Relaxed structures from a DFT study of these cases:
- the reaction Mg(CF3COO)* + CF3COOH(g) → Mg(CF3COO)2* + H* (on O) at a top Mg atom (originally bonded to 5 O) on bare MgO(100)
- the reaction Mg(CF3COO)2* + 2 H* (on O) → Mg vacancy holding 2 H + Mg(CF3COO)2(g) at a top Mg atom (originally bonded to 5 O) on bare MgO(100)
- the reaction Mg* + 2 CF3COOH(g) → Mg vacancy holding 2 H + Mg(CF3COO)2(g) at a top Mg atom (originally bonded to 5 O) on bare MgO(100)
- the etch reaction MgO(s) + 2 CF3COOH(g) → Mg(CF3COO)2(g) + H2O(g) of bulk MgO (Fm-3m)
- a top Mg atom (originally bonded to 5 O) carrying 1 CF3COO (the surface has 1 H on its O atoms) on bare MgO(100)
- a top Mg atom (originally bonded to 5 O) carrying 2 CF3COO (the surface has 2 H on its O atoms) on bare MgO(100)

They can include metastable forms and reference structures, such as a clean host or a free molecule. Learned potentials proposed many of the starting structures, and made any amorphous part.

A slab (C4F6H2Mg48O52), relaxed in r2SCAN+rVV10 with the first 32 atoms held:
112
Lattice="11.8655 0 0 0 11.8655 0 0 0 25" pbc="T T F"
O 1.464 1.476 6
O 4.431 1.476 6
O 7.397 1.476 6
O 10.364 1.476 6
Mg 2.948 2.96 6.04
Mg 5.915 2.96 6.04
Mg 8.881 2.96 6.04
Mg 11.847 2.96 6.04
O 1.464 4.442 6
O 4.431 4.442 6
O 7.397 4.442 6
O 10.364 4.442 6
Mg 2.948 5.926 6.04
Mg 5.915 5.926 6.04
Mg 8.881 5.926 6.04
Mg 11.847 5.926 6.04
O 1.464 7.408 6
O 4.431 7.408 6
O 7.397 7.408 6
O 10.364 7.408 6
Mg 2.948 8.892 6.04
Mg 5.915 8.892 6.04
Mg 8.881 8.892 6.04
Mg 11.847 8.892 6.04
O 1.464 10.375 6
O 4.431 10.375 6
O 7.397 10.375 6
O 10.364 10.375 6
Mg 2.948 11.859 6.04
Mg 5.915 11.859 6.04
Mg 8.881 11.859 6.04
Mg 11.847 11.859 6.04
O 2.953 0.004 8.132
O 8.875 0 8.137
Mg 1.465 1.462 8.116
Mg 10.353 1.459 8.12
O 5.923 2.991 8.078
O 8.88 2.968 8.134
O 11.855 2.96 8.118
Mg 1.465 4.44 8.124
Mg 4.472 4.414 8.109
Mg 7.394 4.443 8.051
Mg 10.361 4.439 8.117
O 2.957 5.903 8.145
O 8.875 5.92 8.123
O 11.846 5.925 8.118
Mg 1.45 7.416 8.107
Mg 4.425 7.406 8.118
Mg 7.397 7.416 8.121
Mg 10.363 7.421 8.11
O 2.929 8.881 8.103
O 5.907 8.881 8.11
O 8.886 8.886 8.112
O 11.845 8.891 8.113
Mg 1.456 10.376 8.116
Mg 4.414 10.362 8.096
Mg 7.417 10.376 8.114
Mg 10.351 10.384 8.129
O 5.903 11.857 8.134
O 11.85 11.856 8.115
Mg 4.484 1.509 8.178
Mg 7.37 1.503 8.18
O 2.973 2.963 8.164
O 5.9 5.912 8.165
H 6.747 3.732 9.981
O 1.455 1.463 10.236
O 10.393 1.477 10.229
Mg 2.888 2.894 10.204
Mg 8.951 2.9 10.212
Mg 11.842 2.954 10.196
O 1.444 4.44 10.247
O 7.382 4.437 10.203
O 10.338 4.447 10.227
Mg 11.828 5.925 10.196
Mg 2.857 5.999 10.207
Mg 8.934 5.987 10.202
O 1.436 7.42 10.233
O 4.394 7.422 10.219
O 7.418 7.399 10.2
O 10.371 7.414 10.23
Mg 2.931 8.898 10.185
Mg 5.898 8.874 10.215
Mg 8.882 8.9 10.219
Mg 11.834 8.901 10.2
O 4.394 10.326 10.179
O 7.386 10.327 10.188
O 1.455 10.369 10.236
O 10.372 10.366 10.226
Mg 5.879 11.663 10.154
Mg 2.929 11.818 10.219
Mg 11.839 11.85 10.203
O 7.424 1.488 10.263
Mg 5.903 6.076 10.294
Mg 8.905 11.85 10.341
O 4.4 1.41 10.402
O 4.287 4.522 10.382
H 4.626 4.286 11.258
Mg 5.975 1.911 11.506
O 6.193 0.075 12.378
O 6.035 5.711 12.408
F 6.083 9.231 12.547
O 8.444 11.784 12.493
O 5.883 3.493 12.63
F 8.692 5.555 12.595
C 7.3 11.342 12.58
F 8.572 3.384 12.707
C 6.492 4.599 12.668
F 8.245 9.136 12.757
C 7.978 4.53 13.115
C 7.162 9.872 13.071
F 8.089 4.593 14.438
F 7.023 9.839 14.397

A slab (C4F6H2Mg48O52), relaxed in r2SCAN+rVV10 with the first 32 atoms held:
112
Lattice="11.8655 0 0 0 11.8655 0 0 0 25" pbc="T T F"
O 1.464 1.476 6
O 4.431 1.476 6
O 7.397 1.476 6
O 10.364 1.476 6
Mg 2.948 2.96 6.04
Mg 5.915 2.96 6.04
Mg 8.881 2.96 6.04
Mg 11.847 2.96 6.04
O 1.464 4.442 6
O 4.431 4.442 6
O 7.397 4.442 6
O 10.364 4.442 6
Mg 2.948 5.926 6.04
Mg 5.915 5.926 6.04
Mg 8.881 5.926 6.04
Mg 11.847 5.926 6.04
O 1.464 7.408 6
O 4.431 7.408 6
O 7.397 7.408 6
O 10.364 7.408 6
Mg 2.948 8.892 6.04
Mg 5.915 8.892 6.04
Mg 8.881 8.892 6.04
Mg 11.847 8.892 6.04
O 1.464 10.375 6
O 4.431 10.375 6
O 7.397 10.375 6
O 10.364 10.375 6
Mg 2.948 11.859 6.04
Mg 5.915 11.859 6.04
Mg 8.881 11.859 6.04
Mg 11.847 11.859 6.04
O 2.955 0.006 8.135
Mg 1.463 1.462 8.122
Mg 10.342 1.468 8.138
O 5.916 2.992 8.073
O 11.857 2.96 8.124
Mg 1.464 4.439 8.13
Mg 4.47 4.409 8.082
Mg 7.398 4.432 8.056
Mg 10.352 4.429 8.132
O 5.888 5.917 8.136
O 8.875 5.922 8.121
O 11.851 5.924 8.122
Mg 1.449 7.414 8.111
Mg 4.418 7.413 8.106
Mg 7.406 7.421 8.107
Mg 10.366 7.418 8.108
O 2.93 8.879 8.105
O 5.904 8.878 8.105
O 8.889 8.885 8.107
O 11.848 8.89 8.113
Mg 1.455 10.378 8.117
Mg 4.414 10.364 8.094
Mg 7.42 10.377 8.108
Mg 10.353 10.387 8.128
O 5.9 11.853 8.129
O 8.877 11.862 8.136
O 11.851 11.858 8.118
Mg 4.488 1.508 8.179
Mg 7.377 1.511 8.192
O 2.981 2.968 8.177
O 8.875 2.971 8.159
O 2.964 5.898 8.154
H 6.75 3.756 10.044
Mg 5.891 11.655 10.14
O 1.459 1.464 10.24
O 7.404 1.453 10.249
O 10.397 1.47 10.244
Mg 2.898 2.894 10.221
Mg 11.842 2.953 10.205
O 7.326 4.528 10.177
O 10.346 4.454 10.236
Mg 11.829 5.925 10.202
Mg 2.861 5.995 10.22
Mg 8.941 5.983 10.199
Mg 5.905 6.068 10.181
O 1.442 7.419 10.239
O 4.405 7.413 10.227
O 7.408 7.396 10.186
O 10.372 7.415 10.227
Mg 2.932 8.899 10.185
Mg 5.901 8.871 10.206
Mg 8.884 8.897 10.209
Mg 11.834 8.902 10.2
O 4.397 10.323 10.175
O 7.386 10.31 10.179
O 1.458 10.368 10.238
O 10.373 10.361 10.223
Mg 2.931 11.818 10.223
Mg 11.839 11.85 10.207
O 1.461 4.44 10.254
Mg 8.905 11.843 10.341
O 4.4 1.411 10.423
Mg 8.951 2.89 10.361
O 4.333 4.555 10.476
H 4.725 4.284 11.319
Mg 5.991 1.849 11.533
O 6.197 0.016 12.383
O 8.335 3.282 12.475
F 6.07 9.178 12.542
O 8.449 11.706 12.479
O 6.097 3.47 12.638
F 8.516 5.949 12.579
F 6.341 6.093 12.627
C 7.303 11.278 12.579
C 7.294 3.895 12.697
F 8.229 9.066 12.767
C 7.402 5.386 13.099
C 7.152 9.812 13.076
F 7.439 5.552 14.415
F 7.003 9.778 14.401

A slab (C4F6H2Mg48O52), relaxed in r2SCAN+rVV10 with the first 32 atoms held:
112
Lattice="11.8655 0 0 0 11.8655 0 0 0 25" pbc="T T F"
O 1.464 1.476 6
O 4.431 1.476 6
O 7.397 1.476 6
O 10.364 1.476 6
Mg 2.948 2.96 6.04
Mg 5.915 2.96 6.04
Mg 8.881 2.96 6.04
Mg 11.847 2.96 6.04
O 1.464 4.442 6
O 4.431 4.442 6
O 7.397 4.442 6
O 10.364 4.442 6
Mg 2.948 5.926 6.04
Mg 5.915 5.926 6.04
Mg 8.881 5.926 6.04
Mg 11.847 5.926 6.04
O 1.464 7.408 6
O 4.431 7.408 6
O 7.397 7.408 6
O 10.364 7.408 6
Mg 2.948 8.892 6.04
Mg 5.915 8.892 6.04
Mg 8.881 8.892 6.04
Mg 11.847 8.892 6.04
O 1.464 10.375 6
O 4.431 10.375 6
O 7.397 10.375 6
O 10.364 10.375 6
Mg 2.948 11.859 6.04
Mg 5.915 11.859 6.04
Mg 8.881 11.859 6.04
Mg 11.847 11.859 6.04
O 8.864 0.003 8.141
Mg 1.453 1.459 8.095
Mg 7.361 1.522 8.116
Mg 10.363 1.472 8.117
O 2.945 2.948 8.137
O 5.928 2.955 8.052
O 11.838 2.954 8.111
Mg 7.36 4.401 8.116
Mg 10.372 4.448 8.121
Mg 1.47 4.464 8.113
O 2.958 5.923 8.135
O 5.931 5.927 8.132
O 8.871 5.917 8.137
O 11.845 5.935 8.112
Mg 1.477 7.397 8.128
Mg 4.412 7.403 8.113
Mg 7.402 7.409 8.111
Mg 10.381 7.413 8.108
O 2.946 8.897 8.113
O 5.918 8.9 8.115
O 8.884 8.894 8.118
O 11.849 8.892 8.113
Mg 1.467 10.368 8.113
Mg 4.418 10.375 8.109
Mg 7.398 10.379 8.117
Mg 10.373 10.364 8.105
O 11.838 11.842 8.103
O 2.958 11.863 8.13
O 5.915 0.008 8.153
Mg 4.465 1.526 8.164
O 8.866 2.957 8.181
Mg 4.463 4.408 8.178
O 1.421 1.438 10.179
O 10.383 1.443 10.221
Mg 2.749 2.92 10.155
Mg 11.842 2.948 10.217
O 1.432 4.434 10.189
O 10.391 4.469 10.212
Mg 0.008 5.929 10.217
Mg 5.864 6.014 10.16
Mg 8.97 6.006 10.196
O 1.463 7.419 10.227
O 4.438 7.447 10.221
O 7.407 7.418 10.237
O 10.382 7.429 10.235
Mg 2.944 8.887 10.2
Mg 5.913 8.895 10.193
Mg 8.884 8.89 10.195
Mg 11.863 8.885 10.2
O 1.462 10.368 10.235
O 4.42 10.366 10.232
O 7.398 10.371 10.244
O 10.378 10.354 10.233
Mg 2.912 11.838 10.213
Mg 5.852 11.789 10.184
Mg 8.957 11.778 10.2
Mg 11.857 11.845 10.184
O 7.48 1.34 10.313
Mg 9.057 2.965 10.283
O 4.457 4.502 10.26
O 7.505 4.577 10.294
Mg 2.951 5.954 10.341
O 4.38 1.439 10.385
H 7.108 4.119 11.041
H 7.115 1.815 11.068
Mg 4.901 3.023 11.428
O 8.741 2.977 12.409
O 3.083 3.231 12.357
O 6.511 2.982 12.515
O 2.904 5.479 12.502
F 0.374 3.098 12.555
C 2.476 4.33 12.583
F 0.268 5.253 12.816
C 7.679 3.001 13.025
C 1.015 4.17 13.094
F 1.006 3.998 14.418
C 7.699 3.071 14.569
F 8.936 3.065 15.049
F 7.088 4.194 14.974
F 7.035 2.025 15.083
